Relaxed crystal structures

K4TlAgS4 (I222), relaxed in r2SCAN:
{"group": "I222", "cell": {"a": 6.988, "b": 12.771, "c": 6.563}, "sites": [["Tl", "2a", 0, 0, 0], ["Ag", "2c", 0, 0, 0.5], ["K", "8k", 0.1645, 0.3564, 0.2401], ["S", "8k", 0.2091, 0.1098, 0.2379]]}

K5AgS2 (I4/mcm), relaxed in r2SCAN:
{"group": "I4/mcm", "cell": {"a": 8.844, "c": 14.838}, "sites": [["Ag", "4a", 0, 0, 0.25], ["S", "8h", 0.1603, 0.6603, 0], ["K", "4c", 0, 0, 0], ["K", "16l", 0.1426, 0.6426, 0.3833]]}

Cs5AgS2 (P21/c), relaxed in r2SCAN:
{"group": "P2_1/c", "cell": {"a": 10.782, "b": 9.142, "c": 14.619, "beta": 89.97}, "sites": [["Ag", "4e", 0.5078, 0.0644, 0.1624], ["S", "4e", -0.0011, 0.0369, 0.1739], ["S", "4e", 0.2494, 0.4372, 0.9927], ["Cs", "4e", 0.9695, 0.1625, 0.403], ["Cs", "4e", 0.2114, 0.0556, 0.9982], ["Cs", "4e", 0.5282, 0.175, 0.4232], ["Cs", "4e", 0.2214, 0.3126, 0.2173], ["Cs", "4e", 0.7888, 0.3383, 0.1908]]}

Cs12Ag2S5 (I4/mmm), relaxed in r2SCAN:
{"group": "I4/mmm", "cell": {"a": 5.806, "c": 50.422}, "sites": [["Ag", "4e", 0, 0, 0.2529], ["S", "2a", 0, 0, 0], ["S", "4e", 0, 0, 0.4194], ["S", "4e", 0, 0, 0.1612], ["Cs", "8g", 0, 0.5, 0.0403], ["Cs", "8g", 0, 0.5, 0.1208], ["Cs", "8g", 0, 0.5, 0.2021]]}

K4AgTeS2 (C2), relaxed in r2SCAN:
{"group": "C2", "cell": {"a": 13.036, "b": 8.769, "c": 10.635, "beta": 109.65}, "sites": [["Te", "4c", 0.1131, -0.02, 0.0511], ["S", "4c", 0.4446, -0.0381, 0.2506], ["Ag", "4c", 0.6354, -0.0404, 0.3295], ["S", "4c", 0.8267, -0.038, 0.4201], ["K", "2a", 0, 0.3541, 0], ["K", "4c", 0.2825, 0.6742, 0.1628], ["K", "4c", 0.4996, 0.3217, 0.2916], ["K", "4c", 0.7725, 0.6105, 0.3666], ["K", "2b", 0, 0.2356, 0.5]]}

K8Ag2MoS8 (C2), relaxed in r2SCAN:
{"group": "C2", "cell": {"a": 13.02, "b": 8.661, "c": 11.18, "beta": 103.87}, "sites": [["Mo", "2a", 0, 0.949, 0], ["S", "4c", 0.0637, 0.0988, 0.1587], ["S", "4c", 0.126, 0.8045, 0.9599], ["S", "4c", 0.4608, 0.9622, 0.2715], ["Ag", "4c", 0.6454, 0.9598, 0.3378], ["S", "4c", 0.8291, 0.9642, 0.4214], ["K", "2a", 0, 0.4625, 0], ["K", "4c", 0.3213, 0.6641, 0.1767], ["K", "4c", 0.5184, 0.3132, 0.3299], ["K", "4c", 0.7768, 0.6072, 0.368], ["K", "2b", 0, 0.2341, 0.5]]}

Rb8Ag2WS8 (C2), relaxed in r2SCAN:
{"group": "C2", "cell": {"a": 13.372, "b": 9.01, "c": 11.763, "beta": 103.98}, "sites": [["W", "2a", 0, 0.9488, 0], ["S", "4c", 0.0657, 0.0931, 0.15], ["S", "4c", 0.121, 0.8093, 0.9581], ["S", "4c", 0.4669, 0.9611, 0.2727], ["Ag", "4c", 0.6467, 0.9602, 0.3379], ["S", "4c", 0.8258, 0.9657, 0.4181], ["Rb", "2a", 0, 0.4604, 0], ["Rb", "4c", 0.3204, 0.6663, 0.175], ["Rb", "4c", 0.5218, 0.3147, 0.3308], ["Rb", "4c", 0.7775, 0.6064, 0.3678], ["Rb", "2b", 0, 0.2354, 0.5]]}

K8Ag2WS8 (C2), relaxed in r2SCAN:
{"group": "C2", "cell": {"a": 12.991, "b": 8.695, "c": 11.211, "beta": 103.79}, "sites": [["W", "2a", 0, 0.9466, 0], ["S", "4c", 0.0638, 0.0959, 0.1585], ["S", "4c", 0.1266, 0.8026, 0.96], ["S", "4c", 0.4605, 0.9621, 0.2717], ["Ag", "4c", 0.6454, 0.96, 0.3385], ["S", "4c", 0.8294, 0.964, 0.4222], ["K", "2a", 0, 0.4617, 0], ["K", "4c", 0.3216, 0.6648, 0.179], ["K", "4c", 0.5182, 0.312, 0.3304], ["K", "4c", 0.7766, 0.608, 0.3686], ["K", "2b", 0, 0.2347, 0.5]]}

K8Ag2MoS8 (P2/c), relaxed in r2SCAN:
{"group": "P2/c", "cell": {"a": 8.465, "b": 10.036, "c": 16.509, "beta": 113.36}, "sites": [["Mo", "2e", 0, 0.1882, 0.25], ["S", "4g", 0.2206, 0.3095, 0.2536], ["S", "4g", 0.082, 0.065, 0.3684], ["S", "4g", 0.7337, 0.337, 0.5578], ["Ag", "4g", 1.0184, 0.2669, 0.5911], ["S", "4g", 0.3005, 0.1948, 0.6299], ["K", "2e", 0, 0.5642, 0.25], ["K", "4g", 0.3186, 0.8727, 0.316], ["K", "4g", 0.6777, 0.6492, 0.5267], ["K", "4g", 0.2405, 0.8861, 0.5804], ["K", "2f", 0.5, 0.5605, 0.25]]}

K8Ag2MoS8 (Cc), relaxed in r2SCAN:
{"group": "Cc", "cell": {"a": 15.851, "b": 9.099, "c": 17.548, "beta": 91.74}, "sites": [["Mo", "4a", -0.0011, -0.0105, 0.9644], ["S", "4a", 0.0029, -0.0196, 0.0923], ["S", "4a", 0.1027, 0.1228, 0.9226], ["S", "4a", 0.8804, 0.0861, 0.9217], ["S", "4a", 0.0089, 0.7702, 0.9169], ["Ag", "4a", 0.33, 0.0126, 0.1642], ["S", "4a", 0.3384, -0.0071, 0.0333], ["S", "4a", 0.3119, 0.0374, 0.294], ["Ag", "4a", 0.6683, 0.0163, 0.3341], ["S", "4a", 0.6801, 0.0343, 0.2016], ["S", "4a", 0.6653, 0.0084, 0.4686], ["K", "4a", 0.1653, 0.2372, 0.0899], ["K", "4a", 0.8091, 0.1534, 0.0835], ["K", "4a", 0.0275, 0.6094, 0.0831], ["K", "4a", 0.8055, 0.2593, 0.4105], ["K", "4a", 0.2118, 0.1798, 0.4197], ["K", "4a", 0.9713, 0.5873, 0.4042], ["K", "4a", 0.1495, 0.8684, 0.2404], ["K", "4a", 0.8449, 0.8617, 0.2446]]}
